Relaxed structures: R-3m PdCoO2(0001) on Pca21 Bi2MoO6(120)

16 cells of PdCoO2(0001) on 1 of Bi2MoO6(120), with [1-210] along [001]; the film is strained by +0.1% and −2.9% in the plane and +0.8% along its normal. The learned potential PET-MAD placed the film on the substrate, for up to three pairs of terminations. DFT then relaxed up to 6 Å on each side of the interface, with the rest of the substrate held and the rest of the film rigid, and the same atoms of each slab alone.

The interface (32 Bi, 32 Co, 16 Mo, 160 O and 32 Pd atoms), relaxed in r2SCAN+rVV10:
272
Lattice="5.4732 0 0 0 19.5393 0 0 0 44.8" pbc="T T F"
O 0.156 5.179 7.236
O 3.651 7.038 7.78
Mo 5.077 6.279 8.419
O 0.628 7.691 8.933
O 0.793 13.963 9.093
Bi 0.195 2.268 9.228
O 1.781 5.245 9.408
Bi 2.814 11.96 9.405
O 3.595 3.028 9.496
O 1.574 0.433 9.594
O 1.47 10.358 9.575
O 4.472 0.548 9.714
Bi 2.615 8.443 9.695
O 4.085 10.295 9.662
O 4.462 5.443 9.971
O 4.035 15.301 10.009
Bi 0.206 18.336 9.953
Mo 2.772 4.371 10.485
Mo 5.345 14.275 10.529
O 1.313 3.134 11.025
O 4.475 12.756 11.108
Bi 2.801 0.66 11.342
O 1.829 12.81 11.283
Bi 5.444 10.233 11.357
O 1.533 8.384 11.681
O 4.279 8.361 11.744
O 1.622 18.218 11.663
O 4.364 18.231 11.704
O 0.659 15.278 11.822
O 4.126 3.127 11.981
O 2.785 5.421 11.965
Bi 0.1 6.636 12.241
O 0.519 1.037 12.279
O 3.263 10.809 12.338
Bi 2.857 16.432 12.273
Mo 2.788 12.482 12.798
Mo 0.075 2.747 12.927
O 3.452 14.115 13.306
O 0.578 4.409 13.48
Bi 2.802 8.713 13.483
Bi 0.033 18.65 13.541
O 0.512 9.777 13.881
O 1.467 12.21 13.918
O 3.339 19.484 13.923
O 2.032 2.37 13.988
O 1.545 6.947 14.007
O 4.35 16.717 14.02
O 4.282 6.89 14.09
O 1.613 16.672 14.085
O 4.769 2.103 14.384
Bi 2.755 5.149 14.366
Bi 0.076 14.911 14.384
O 4.203 11.834 14.474
Mo 2.839 1.269 15.126
Mo 0.102 11.001 15.215
O 1.467 0.436 15.867
Bi 0.018 7.121 15.975
O 2.032 10.167 15.958
Bi 2.813 16.898 15.958
O 4.282 5.323 16.335
O 1.545 5.38 16.251
O 1.613 15.092 16.321
O 4.35 15.137 16.256
O 4.203 0.06 16.423
O 4.769 9.899 16.354
O 0.602 12.325 16.419
O 3.249 2.493 16.46
O 0.602 17.612 16.691
Bi 0.018 3.487 16.822
O 3.249 7.827 16.764
Bi 2.813 13.271 16.808
Mo 2.839 9.52 17.404
Mo 0.102 19.221 17.472
O 0.512 1.376 18.111
Bi 2.755 5.715 18.054
Bi 0.076 15.471 18.067
O 3.339 11.13 18.185
O 0.512 6.71 18.415
O 1.545 3.879 18.541
O 1.467 9.142 18.452
O 3.339 16.417 18.457
O 2.032 18.842 18.522
O 4.282 3.823 18.625
O 1.613 13.605 18.62
O 4.35 13.649 18.554
Bi 2.755 2.081 18.9
Bi 0.076 11.844 18.918
O 4.769 18.575 18.918
O 4.203 8.766 19.008
Mo 0.102 7.933 19.75
Mo 2.839 17.741 19.66
O 1.467 16.908 20.402
Bi 0.018 4.054 20.509
O 2.032 7.099 20.492
Bi 2.813 13.831 20.492
O 1.545 2.312 20.785
O 4.765 6.774 20.819
O 4.35 12.069 20.79
O 4.321 2.222 20.914
O 1.655 12.024 20.922
O 4.188 16.492 20.86
O 0.621 9.218 20.971
O 3.273 18.912 21.029
O 0.609 14.511 21.101
Bi 5.444 0.355 21.446
O 3.235 4.736 21.428
Bi 2.797 10.114 21.439
Mo 2.889 6.501 21.911
Mo 0.028 16.051 21.94
Bi 2.759 2.695 22.543
Bi 0.143 12.301 22.588
O 3.471 8.119 22.674
O 0.526 17.646 22.694
O 0.607 3.821 22.85
O 1.511 6.373 22.966
O 1.485 0.726 23.231
O 1.536 10.535 23.192
O 4.359 10.59 23.173
O 1.839 15.347 23.23
O 4.263 0.596 23.264
O 4.576 15.394 23.305
O 4.47 5.807 23.568
Bi 2.749 18.59 23.698
Bi 0.061 8.813 23.752
O 3.54 13.116 24.022
O 2.286 4.593 24.387
Mo 0.175 4.769 24.376
O 4.46 3.167 24.475
Mo 2.72 14.6 24.562
Bi 0.046 0.953 25.15
Bi 2.922 10.81 25.222
Bi 2.743 7.105 25.366
Bi 0.083 16.898 25.372
O 0.68 6.346 25.605
O 4.338 9.198 25.599
O 1.484 18.68 25.597
O 2.985 1.634 25.749
Mo 2.945 3.479 25.748
O 1.625 9.071 25.678
O 1.483 13.93 25.655
O 3.33 15.939 25.69
O 4.289 18.651 25.67
O 1.039 3.538 26.008
O 4.239 4.865 26.017
Pd 0.364 6.511 27.707
Pd 1.609 9.028 27.74
Pd 4.411 9.033 27.695
Pd 0.274 11.441 27.74
Pd 3.022 11.425 27.717
Pd 1.608 13.836 27.724
Pd 4.392 13.829 27.729
Pd 1.622 18.691 27.702
Pd 4.299 18.686 27.747
Pd 0.174 1.547 27.767
Pd 2.954 1.603 27.796
Pd 3.016 6.692 27.831
Pd 3.064 16.177 27.75
Pd 0.306 16.317 27.797
Pd 1.459 3.957 27.908
Pd 4.296 4.294 27.909
O 4.37 8.96 29.746
O 2.985 1.609 29.814
O 0.265 6.515 29.769
O 1.638 8.963 29.766
O 0.264 11.393 29.815
O 3.002 11.403 29.839
O 1.633 13.817 29.764
O 4.37 13.816 29.818
O 2.999 16.256 29.769
O 1.621 18.7 29.75
O 4.363 18.702 29.769
O 0.25 1.615 29.864
O 4.349 4.048 29.868
O 1.626 4.074 29.872
O 3.001 6.501 29.889
O 0.262 16.247 29.864
Co 0.264 8.132 30.749
Co 1.619 0.77 30.785
Co 4.359 0.773 30.789
Co 0.254 3.217 30.829
Co 2.988 3.221 30.823
Co 1.627 5.693 30.815
Co 4.367 5.686 30.816
Co 3.003 8.129 30.781
Co 1.637 10.568 30.784
Co 4.365 10.564 30.778
Co 0.266 12.998 30.776
Co 3.001 12.996 30.788
Co 1.631 15.432 30.785
Co 4.367 15.432 30.794
Co 0.258 17.868 30.777
Co 2.992 17.874 30.752
O 1.624 2.377 31.779
O 4.354 2.38 31.779
O 0.26 4.849 31.781
O 2.996 4.851 31.788
O 1.624 7.317 31.762
O 4.378 7.312 31.759
O 0.264 9.725 31.75
O 3.002 9.742 31.76
O 1.63 12.174 31.767
O 4.372 12.173 31.767
O 0.266 14.609 31.768
O 2.996 14.608 31.763
O 1.633 17.051 31.755
O 4.355 17.058 31.758
O 0.255 19.485 31.758
O 2.989 19.469 31.753
Pd 1.63 2.404 33.765
Pd 4.366 2.404 33.765
Pd 0.261 4.846 33.765
Pd 2.998 4.846 33.765
Pd 1.63 7.289 33.765
Pd 4.366 7.289 33.765
Pd 0.261 9.731 33.765
Pd 2.998 9.731 33.765
Pd 1.63 12.174 33.765
Pd 4.366 12.174 33.765
Pd 0.261 14.616 33.765
Pd 2.998 14.616 33.765
Pd 1.63 17.058 33.765
Pd 4.366 17.058 33.765
Pd 0.261 19.501 33.765
Pd 2.998 19.501 33.765
O 1.633 2.406 35.728
O 4.369 2.406 35.728
O 0.265 4.848 35.728
O 3.001 4.848 35.728
O 1.633 7.29 35.728
O 4.369 7.29 35.728
O 0.265 9.733 35.728
O 3.001 9.733 35.728
O 1.633 12.175 35.728
O 4.369 12.175 35.728
O 0.265 14.618 35.728
O 3.001 14.618 35.728
O 1.633 17.06 35.728
O 4.369 17.06 35.728
O 0.265 19.503 35.728
O 3.001 19.503 35.728
Co 0.263 1.576 36.731
Co 3 1.576 36.731
Co 1.632 4.018 36.731
Co 4.368 4.018 36.731
Co 0.263 6.461 36.731
Co 3 6.461 36.731
Co 1.632 8.903 36.731
Co 4.368 8.903 36.731
Co 0.263 11.345 36.731
Co 3 11.345 36.731
Co 1.632 13.788 36.731
Co 4.368 13.788 36.731
Co 0.263 16.23 36.731
Co 3 16.23 36.731
Co 1.632 18.673 36.731
Co 4.368 18.673 36.731
O 1.631 0.752 37.614
O 4.368 0.752 37.614
O 0.263 3.195 37.614
O 2.999 3.195 37.614
O 1.631 5.637 37.614
O 4.368 5.637 37.614
O 0.263 8.08 37.614
O 2.999 8.08 37.614
O 1.631 10.522 37.614
O 4.368 10.522 37.614
O 0.263 12.964 37.614
O 2.999 12.964 37.614
O 1.631 15.407 37.614
O 4.368 15.407 37.614
O 0.263 17.849 37.614
O 2.999 17.849 37.614

The slab of Pca21 Bi2MoO6(120) alone (32 Bi, 16 Mo and 96 O atoms), relaxed in r2SCAN+rVV10:
144
Lattice="5.4732 0 0 0 19.5393 0 0 0 33.6" pbc="T T F"
O 0.156 5.179 6.573
O 3.651 7.038 7.117
Mo 5.077 6.279 7.756
O 0.628 7.691 8.271
O 0.793 13.963 8.431
Bi 0.195 2.268 8.565
O 1.781 5.245 8.745
Bi 2.814 11.96 8.743
O 3.595 3.028 8.834
O 1.574 0.433 8.932
O 1.47 10.358 8.913
Bi 2.615 8.443 9.033
O 4.085 10.295 9
O 4.472 0.548 9.052
O 4.462 5.443 9.309
O 4.035 15.301 9.346
Bi 0.206 18.336 9.291
Mo 2.772 4.371 9.823
Mo 5.345 14.275 9.867
O 1.313 3.134 10.363
O 4.475 12.756 10.446
O 1.829 12.81 10.621
Bi 2.801 0.66 10.68
Bi 5.444 10.233 10.695
O 1.533 8.384 11.018
O 1.622 18.218 11
O 4.364 18.231 11.042
O 4.279 8.361 11.082
O 0.659 15.278 11.16
O 4.126 3.127 11.318
O 2.785 5.421 11.302
O 0.519 1.037 11.617
Bi 0.1 6.636 11.579
Bi 2.857 16.432 11.611
O 3.263 10.809 11.675
Mo 2.788 12.482 12.136
Mo 0.075 2.747 12.264
O 3.452 14.115 12.644
O 0.578 4.409 12.818
Bi 2.802 8.713 12.821
Bi 0.033 18.65 12.878
O 0.512 9.777 13.219
O 2.032 2.37 13.326
O 1.545 6.947 13.344
O 1.467 12.21 13.256
O 3.339 19.484 13.261
O 4.282 6.89 13.428
O 1.613 16.672 13.423
O 4.35 16.717 13.358
O 4.769 2.103 13.721
Bi 2.755 5.149 13.704
Bi 0.076 14.911 13.721
O 4.203 11.834 13.812
Mo 2.839 1.269 14.464
Mo 0.102 11.001 14.553
O 1.467 0.436 15.205
Bi 0.018 7.121 15.313
O 2.032 10.167 15.296
Bi 2.813 16.898 15.295
O 1.545 5.38 15.589
O 4.35 15.137 15.594
O 4.282 5.323 15.673
O 4.769 9.899 15.691
O 1.613 15.092 15.659
O 4.203 0.06 15.761
O 3.249 2.493 15.798
O 0.602 12.325 15.756
O 0.602 17.612 16.029
O 3.249 7.827 16.102
Bi 2.813 13.271 16.146
Bi 0.018 3.487 16.159
Mo 2.839 9.52 16.741
Mo 0.102 19.221 16.81
O 0.512 1.376 17.449
Bi 2.755 5.715 17.392
Bi 0.076 15.471 17.405
O 3.339 11.13 17.523
O 0.512 6.71 17.753
O 1.467 9.142 17.79
O 3.339 16.417 17.795
O 1.545 3.879 17.878
O 4.35 13.649 17.892
O 2.032 18.842 17.86
O 4.282 3.823 17.962
O 1.613 13.605 17.957
Bi 2.755 2.081 18.238
O 4.203 8.766 18.346
Bi 0.076 11.844 18.256
O 4.769 18.575 18.256
Mo 2.839 17.741 18.998
Mo 0.102 7.933 19.087
O 1.467 16.908 19.739
Bi 0.018 4.054 19.847
O 2.032 7.099 19.83
Bi 2.813 13.831 19.83
O 1.545 2.312 20.123
O 4.35 12.069 20.128
O 4.258 2.266 20.203
O 1.591 12.06 20.219
O 4.788 6.874 20.255
O 0.631 9.289 20.263
O 4.206 16.361 20.28
O 3.307 18.896 20.323
Bi 0.061 0.492 20.713
O 3.336 4.801 20.718
Bi 2.748 10.104 20.674
O 0.822 14.659 21.055
Mo 2.798 6.452 21.294
Mo 0.032 16.246 21.446
Bi 0.116 12.307 21.949
O 0.518 17.919 21.873
Bi 2.839 2.575 21.97
O 3.215 8.154 21.954
O 1.351 6.034 22.187
O 0.02 3.753 22.284
O 3.407 13.527 22.347
O 1.525 0.838 22.473
O 4.254 0.821 22.488
O 1.626 10.518 22.516
O 4.362 10.509 22.57
Bi 0.075 8.552 22.873
Bi 2.708 18.505 22.89
O 4.567 15.963 22.976
O 3.999 6.046 23.177
O 1.762 16.027 23.309
Mo 0.016 4.837 23.736
Mo 2.641 14.445 23.711
O 1.345 13.385 24.192
O 1.719 3.825 24.284
Bi 2.954 10.42 24.269
Bi 5.373 0.792 24.46
O 1.724 8.687 24.493
O 4.299 8.741 24.617
O 4.235 18.423 24.601
O 1.363 18.478 24.594
O 0.809 6.231 24.661
O 4.5 4.008 24.851
Bi 0.095 16.819 24.855
Bi 2.904 6.954 24.96
O 3.633 14.623 25.109
O 3.357 1.544 25.199
Mo 2.347 2.925 25.797
O 0.923 2.145 26.414
O 2.92 3.952 27.032

The strained slab of R-3m PdCoO2(0001) alone (32 Co, 64 O and 32 Pd atoms), relaxed in r2SCAN+rVV10:
128
Lattice="5.4732 0 0 0 19.5393 0 0 0 23.04" pbc="T T F"
Pd 0.272 1.568 6.579
Pd 3.009 1.568 6.579
Pd 1.64 4.011 6.579
Pd 4.377 4.011 6.579
Pd 0.272 6.453 6.579
Pd 3.009 6.453 6.579
Pd 1.64 8.895 6.579
Pd 4.377 8.895 6.579
Pd 0.272 11.338 6.579
Pd 3.009 11.338 6.579
Pd 1.64 13.78 6.579
Pd 4.377 13.78 6.579
Pd 0.272 16.223 6.579
Pd 3.009 16.223 6.579
Pd 1.64 18.665 6.579
Pd 4.377 18.665 6.579
O 0.269 1.584 8.64
O 3.005 1.584 8.64
O 1.637 4.026 8.64
O 4.374 4.026 8.64
O 0.269 6.469 8.64
O 3.005 6.469 8.64
O 1.637 8.911 8.64
O 4.374 8.911 8.64
O 0.269 11.354 8.64
O 3.005 11.354 8.64
O 1.637 13.796 8.64
O 4.374 13.796 8.64
O 0.269 16.238 8.64
O 3.005 16.238 8.64
O 1.637 18.681 8.64
O 4.374 18.681 8.64
Co 1.637 0.756 9.613
Co 4.374 0.756 9.613
Co 0.269 3.198 9.613
Co 3.005 3.198 9.613
Co 1.637 5.641 9.613
Co 4.374 5.641 9.613
Co 0.269 8.083 9.613
Co 3.005 8.083 9.613
Co 1.637 10.525 9.613
Co 4.374 10.525 9.613
Co 0.269 12.968 9.613
Co 3.005 12.968 9.613
Co 1.637 15.41 9.613
Co 4.374 15.41 9.613
Co 0.269 17.853 9.613
Co 3.005 17.853 9.613
O 1.637 2.37 10.592
O 4.374 2.37 10.592
O 0.269 4.812 10.592
O 3.005 4.812 10.592
O 1.637 7.254 10.592
O 4.374 7.254 10.592
O 0.269 9.697 10.592
O 3.005 9.697 10.592
O 1.637 12.139 10.592
O 4.374 12.139 10.592
O 0.269 14.582 10.592
O 3.005 14.582 10.592
O 1.637 17.024 10.592
O 4.374 17.024 10.592
O 0.269 19.466 10.592
O 3.005 19.466 10.592
Pd 1.637 2.369 12.594
Pd 4.374 2.369 12.594
Pd 0.269 4.812 12.594
Pd 3.006 4.812 12.594
Pd 1.637 7.254 12.594
Pd 4.374 7.254 12.594
Pd 0.269 9.697 12.594
Pd 3.006 9.697 12.594
Pd 1.637 12.139 12.594
Pd 4.374 12.139 12.594
Pd 0.269 14.581 12.594
Pd 3.006 14.581 12.594
Pd 1.637 17.024 12.594
Pd 4.374 17.024 12.594
Pd 0.269 19.466 12.594
Pd 3.006 19.466 12.594
O 1.64 2.371 14.557
O 4.377 2.371 14.557
O 0.272 4.813 14.557
O 3.009 4.813 14.557
O 1.64 7.256 14.557
O 4.377 7.256 14.557
O 0.272 9.698 14.557
O 3.009 9.698 14.557
O 1.64 12.141 14.557
O 4.377 12.141 14.557
O 0.272 14.583 14.557
O 3.009 14.583 14.557
O 1.64 17.026 14.557
O 4.377 17.026 14.557
O 0.272 19.468 14.557
O 3.009 19.468 14.557
Co 0.271 1.541 15.56
Co 3.008 1.541 15.56
Co 1.639 3.984 15.56
Co 4.376 3.984 15.56
Co 0.271 6.426 15.56
Co 3.008 6.426 15.56
Co 1.639 8.868 15.56
Co 4.376 8.868 15.56
Co 0.271 11.311 15.56
Co 3.008 11.311 15.56
Co 1.639 13.753 15.56
Co 4.376 13.753 15.56
Co 0.271 16.196 15.56
Co 3.008 16.196 15.56
Co 1.639 18.638 15.56
Co 4.376 18.638 15.56
O 1.639 0.718 16.444
O 4.375 0.718 16.444
O 0.27 3.16 16.444
O 3.007 3.16 16.444
O 1.639 5.603 16.444
O 4.375 5.603 16.444
O 0.27 8.045 16.444
O 3.007 8.045 16.444
O 1.639 10.487 16.444
O 4.375 10.487 16.444
O 0.27 12.93 16.444
O 3.007 12.93 16.444
O 1.639 15.372 16.444
O 4.375 15.372 16.444
O 0.27 17.815 16.444
O 3.007 17.815 16.444

The interface (32 Bi, 32 Co, 16 Mo, 160 O and 32 Pd atoms), relaxed in r2SCAN+rVV10:
272
Lattice="5.4732 0 0 0 19.5393 0 0 0 44.8" pbc="T T F"
O 0.053 4.756 6.81
O 3.949 7.05 7.003
Bi 0.393 9.632 7.474
Mo 5.235 6.16 7.743
O 0.997 7.616 7.722
Bi 0.252 2.236 8.698
O 0.563 13.895 8.683
O 1.814 5.393 8.895
O 1.804 10.002 8.889
O 3.712 3.267 8.954
O 1.604 0.465 9.126
O 4.542 9.585 9.059
O 4.474 0.601 9.212
O 4.536 5.757 9.368
Bi 2.831 8.184 9.464
Bi 0.222 18.354 9.475
O 3.888 15.178 9.775
Mo 2.758 4.421 9.978
Mo 5.296 14.213 10.18
O 1.367 3.258 10.473
Bi 2.857 0.572 10.924
O 1.827 13.014 10.917
Bi 5.406 10.252 11.031
O 4.615 12.747 11.04
O 1.609 18.23 11.175
O 4.365 18.286 11.192
O 1.493 8.42 11.262
O 0.664 15.398 11.341
O 2.952 5.499 11.418
O 4.227 8.393 11.381
O 4.144 3.149 11.494
O 0.559 1.127 11.755
O 3.229 10.775 11.811
Bi 2.798 16.29 11.773
Bi 0.072 6.602 11.855
Mo 2.772 12.544 12.268
Mo 0.07 2.737 12.468
O 3.346 14.204 12.917
O 0.607 4.431 12.98
Bi 2.738 8.821 13.081
Bi 0.043 18.538 13.069
O 0.512 9.777 13.418
O 2.032 2.37 13.524
O 1.545 6.947 13.543
O 1.467 12.21 13.455
O 3.339 19.484 13.459
O 4.282 6.89 13.627
O 1.613 16.672 13.622
O 4.35 16.717 13.557
O 4.769 2.103 13.92
Bi 2.755 5.149 13.903
Bi 0.076 14.911 13.92
O 4.203 11.834 14.01
Mo 2.839 1.269 14.662
Mo 0.102 11.001 14.752
O 1.467 0.436 15.404
Bi 0.018 7.121 15.512
O 2.032 10.167 15.494
Bi 2.813 16.898 15.494
O 1.545 5.38 15.787
O 4.35 15.137 15.792
O 4.282 5.323 15.871
O 4.769 9.899 15.89
O 1.613 15.092 15.858
O 4.203 0.06 15.96
O 3.249 2.493 15.997
O 0.602 12.325 15.955
O 0.602 17.612 16.227
O 3.249 7.827 16.301
Bi 2.813 13.271 16.345
Bi 0.018 3.487 16.358
Mo 2.839 9.52 16.94
Mo 0.102 19.221 17.008
O 0.512 1.376 17.648
Bi 2.755 5.715 17.59
Bi 0.076 15.471 17.604
O 3.339 11.13 17.721
O 0.512 6.71 17.952
O 1.467 9.142 17.989
O 3.339 16.417 17.994
O 1.545 3.879 18.077
O 4.35 13.649 18.091
O 2.032 18.842 18.059
O 4.282 3.823 18.161
O 1.613 13.605 18.156
Bi 2.755 2.081 18.437
O 4.203 8.766 18.545
Bi 0.076 11.844 18.454
O 4.769 18.575 18.454
Mo 2.839 17.741 19.197
Mo 0.102 7.933 19.286
O 1.467 16.908 19.938
Bi 0.018 4.054 20.046
O 2.032 7.099 20.029
Bi 2.813 13.831 20.028
O 1.545 2.312 20.322
O 4.35 12.069 20.327
O 4.349 2.225 20.36
O 4.763 6.803 20.351
O 4.206 16.414 20.37
O 1.599 12.106 20.507
O 3.299 18.94 20.523
O 0.501 9.165 20.691
Bi 0.05 0.41 20.856
O 3.223 4.806 20.957
Bi 2.856 10.262 21.037
O 0.956 14.62 21.173
Mo 2.816 6.496 21.513
Mo 5.417 16.081 21.634
Bi 2.793 2.554 22.13
O 3.444 8.162 22.148
Bi 0.218 12.387 22.24
O 0.536 17.615 22.317
O 0.647 3.831 22.389
O 1.418 6.32 22.546
O 1.552 0.714 22.578
O 4.318 0.706 22.69
O 1.483 10.627 22.701
O 4.292 10.639 22.68
Bi 0.023 8.918 22.835
O 4.489 15.324 22.874
Bi 2.957 18.478 23.002
O 4.173 5.876 23.198
Mo 5.452 4.805 23.772
O 1.876 13.443 23.965
O 2.104 2.85 24.368
Bi 0.3 0.752 24.566
O 4.583 3.465 24.558
O 4.604 18.423 24.718
O 2.403 16.204 24.793
O 2.04 19.032 24.91
O 0.826 5.614 25.092
Mo 2.072 14.524 25.337
Mo 2.984 2.953 25.908
Bi 2.303 7.414 25.926
Bi 2.004 10.825 25.895
O 0.796 9.041 26.293
Bi 3.284 17.8 26.253
O 3.493 9.391 26.393
O 3.405 13.934 26.361
O 0.619 14.436 26.355
O 4.216 1.736 26.464
O 3.148 4.643 26.511
O 1.516 2.136 26.632
Pd 0.643 9.25 28.348
Pd 1.953 11.675 28.325
Pd 1.934 16.713 28.315
Pd 4.651 16.707 28.317
Pd 0.561 4.488 28.427
Pd 2.019 6.939 28.405
Pd 4.742 6.907 28.388
Pd 3.423 9.367 28.401
Pd 4.724 11.795 28.384
Pd 3.333 14.171 28.381
Pd 0.604 14.291 28.376
Pd 0.528 19.117 28.449
Pd 3.248 19.132 28.436
Pd 4.542 1.972 28.463
Pd 3.291 4.529 28.491
Pd 1.807 2.043 28.552
O 0.599 9.371 30.396
O 3.34 9.372 30.422
O 1.967 11.827 30.449
O 4.704 11.812 30.439
O 0.596 14.255 30.398
O 3.327 14.259 30.4
O 1.952 2.034 30.506
O 4.686 2.037 30.459
O 0.585 4.495 30.47
O 3.326 4.5 30.472
O 1.96 6.93 30.489
O 4.701 6.927 30.469
O 1.951 16.702 30.468
O 4.702 16.699 30.459
O 0.585 19.125 30.497
O 3.321 19.145 30.52
Co 1.956 3.665 31.448
Co 4.694 3.662 31.436
Co 0.595 6.111 31.443
Co 3.327 6.113 31.447
Co 1.965 8.55 31.419
Co 4.705 8.555 31.409
Co 0.605 10.991 31.406
Co 3.328 10.993 31.413
Co 1.963 13.428 31.407
Co 4.7 13.43 31.393
Co 0.592 15.865 31.423
Co 3.327 15.868 31.419
Co 0.584 1.208 31.452
Co 3.325 1.209 31.469
Co 1.96 18.296 31.456
Co 4.687 18.295 31.452
O 1.952 0.385 32.429
O 4.693 0.381 32.425
O 0.585 2.833 32.415
O 3.327 2.844 32.419
O 1.96 5.279 32.42
O 4.697 5.271 32.413
O 0.596 7.731 32.406
O 3.335 7.735 32.407
O 1.965 10.169 32.398
O 4.704 10.161 32.392
O 0.593 12.604 32.391
O 3.333 12.607 32.393
O 1.96 15.034 32.398
O 4.695 15.026 32.395
O 0.587 17.459 32.417
O 3.325 17.464 32.423
Pd 1.962 0.391 34.407
Pd 4.698 0.391 34.407
Pd 0.593 2.834 34.407
Pd 3.33 2.834 34.407
Pd 1.962 5.276 34.407
Pd 4.698 5.276 34.407
Pd 0.593 7.719 34.407
Pd 3.33 7.719 34.407
Pd 1.962 10.161 34.407
Pd 4.698 10.161 34.407
Pd 0.593 12.603 34.407
Pd 3.33 12.603 34.407
Pd 1.962 15.046 34.407
Pd 4.698 15.046 34.407
Pd 0.593 17.488 34.407
Pd 3.33 17.488 34.407
O 1.965 0.393 36.37
O 4.701 0.393 36.37
O 0.596 2.836 36.37
O 3.333 2.836 36.37
O 1.965 5.278 36.37
O 4.701 5.278 36.37
O 0.596 7.72 36.37
O 3.333 7.72 36.37
O 1.965 10.163 36.37
O 4.701 10.163 36.37
O 0.596 12.605 36.37
O 3.333 12.605 36.37
O 1.965 15.048 36.37
O 4.701 15.048 36.37
O 0.596 17.49 36.37
O 3.333 17.49 36.37
Co 1.963 2.006 37.373
Co 4.7 2.006 37.373
Co 0.595 4.448 37.373
Co 3.332 4.448 37.373
Co 1.963 6.891 37.373
Co 4.7 6.891 37.373
Co 0.595 9.333 37.373
Co 3.332 9.333 37.373
Co 1.963 11.775 37.373
Co 4.7 11.775 37.373
Co 0.595 14.218 37.373
Co 3.332 14.218 37.373
Co 1.963 16.66 37.373
Co 4.7 16.66 37.373
Co 0.595 19.103 37.373
Co 3.332 19.103 37.373
O 0.595 1.182 38.257
O 3.331 1.182 38.257
O 1.963 3.625 38.257
O 4.699 3.625 38.257
O 0.595 6.067 38.257
O 3.331 6.067 38.257
O 1.963 8.509 38.257
O 4.699 8.509 38.257
O 0.595 10.952 38.257
O 3.331 10.952 38.257
O 1.963 13.394 38.257
O 4.699 13.394 38.257
O 0.595 15.837 38.257
O 3.331 15.837 38.257
O 1.963 18.279 38.257
O 4.699 18.279 38.257

The slab of Pca21 Bi2MoO6(120) alone (32 Bi, 16 Mo and 96 O atoms), relaxed in r2SCAN+rVV10:
144
Lattice="5.4732 0 0 0 19.5393 0 0 0 33.6" pbc="T T F"
O 0.053 4.756 6.634
O 3.949 7.05 6.827
Bi 0.393 9.632 7.298
O 0.997 7.616 7.546
Mo 5.235 6.16 7.567
Bi 0.252 2.236 8.523
O 0.563 13.895 8.507
O 1.814 5.393 8.719
O 1.804 10.002 8.713
O 3.712 3.267 8.778
O 4.542 9.585 8.883
O 1.604 0.465 8.95
O 4.474 0.601 9.036
O 4.536 5.757 9.192
Bi 2.831 8.184 9.288
Bi 0.222 18.354 9.3
O 3.888 15.178 9.599
Mo 2.758 4.421 9.802
Mo 5.296 14.213 10.004
O 1.367 3.258 10.297
Bi 2.857 0.572 10.748
O 1.827 13.014 10.741
Bi 5.406 10.252 10.855
O 4.615 12.747 10.864
O 1.609 18.23 10.999
O 4.365 18.286 11.016
O 1.493 8.42 11.086
O 2.952 5.499 11.242
O 4.227 8.393 11.205
O 0.664 15.398 11.166
O 4.144 3.149 11.318
O 0.559 1.127 11.579
O 3.229 10.775 11.635
Bi 2.798 16.29 11.597
Bi 0.072 6.602 11.679
Mo 2.772 12.544 12.092
Mo 0.07 2.737 12.293
O 3.346 14.204 12.742
O 0.607 4.431 12.804
Bi 2.738 8.821 12.905
Bi 0.043 18.538 12.893
O 0.512 9.777 13.242
O 2.032 2.37 13.349
O 1.467 12.21 13.279
O 3.339 19.484 13.284
O 1.545 6.947 13.367
O 1.613 16.672 13.446
O 4.35 16.717 13.381
O 4.282 6.89 13.451
O 4.769 2.103 13.744
Bi 2.755 5.149 13.727
Bi 0.076 14.911 13.744
O 4.203 11.834 13.835
Mo 2.839 1.269 14.487
Mo 0.102 11.001 14.576
O 1.467 0.436 15.228
Bi 0.018 7.121 15.336
O 2.032 10.167 15.318
Bi 2.813 16.898 15.318
O 1.545 5.38 15.612
O 4.35 15.137 15.617
O 4.282 5.323 15.695
O 4.769 9.899 15.714
O 1.613 15.092 15.682
O 4.203 0.06 15.784
O 3.249 2.493 15.821
O 0.602 12.325 15.779
O 3.249 7.827 16.125
O 0.602 17.612 16.051
Bi 0.018 3.487 16.182
Bi 2.813 13.271 16.169
Mo 2.839 9.52 16.764
Mo 0.102 19.221 16.832
Bi 2.755 5.715 17.415
Bi 0.076 15.471 17.428
O 0.512 1.376 17.472
O 3.339 11.13 17.545
O 0.512 6.71 17.776
O 1.467 9.142 17.813
O 3.339 16.417 17.818
O 1.545 3.879 17.901
O 4.35 13.649 17.915
O 2.032 18.842 17.883
O 4.282 3.823 17.985
O 1.613 13.605 17.98
Bi 2.755 2.081 18.261
Bi 0.076 11.844 18.279
O 4.769 18.575 18.278
O 4.203 8.766 18.369
Mo 2.839 17.741 19.021
Mo 0.102 7.933 19.11
O 1.467 16.908 19.762
Bi 0.018 4.054 19.87
O 2.032 7.099 19.853
Bi 2.813 13.831 19.852
O 1.545 2.312 20.146
O 4.262 2.282 20.219
O 1.63 12.035 20.222
O 4.35 12.069 20.151
O 4.788 6.856 20.264
O 0.631 9.275 20.29
O 4.269 16.568 20.293
O 3.217 18.965 20.386
Bi 5.469 0.397 20.706
Bi 2.775 10.203 20.701
O 3.357 4.791 20.796
O 0.632 14.537 20.86
Mo 2.795 6.468 21.314
Mo 0.065 16.208 21.503
Bi 2.81 2.609 21.922
O 3.288 8.07 22.034
Bi 0.067 12.452 21.99
O 0.514 17.983 21.97
O 1.38 6.054 22.267
O 1.486 0.824 22.404
O 0.198 3.704 22.366
O 3.411 13.345 22.439
O 4.229 0.809 22.51
O 1.636 10.455 22.577
O 4.351 10.501 22.603
O 1.896 16.008 22.72
Bi 2.672 18.499 22.741
Bi 0.129 8.632 22.84
O 4.566 15.748 22.835
O 4.077 5.939 23.322
Mo 2.57 14.537 23.586
Mo 0.019 4.788 23.797
O 1.155 13.589 23.998
Bi 0.102 1.037 24.32
Bi 2.972 10.39 24.292
O 1.832 3.447 24.391
O 1.755 8.598 24.54
O 4.356 8.734 24.64
O 1.79 19.159 24.739
O 0.988 5.939 24.804
O 4.568 3.824 24.904
O 4.522 18.765 24.878
Bi 2.999 6.981 25.088
O 3.32 14.87 25.077
Mo 2.504 3.048 26.025
O 3.739 1.602 26.071
Bi 3.126 19.124 26.303
O 1.206 2.145 26.734
O 2.766 4.461 26.956
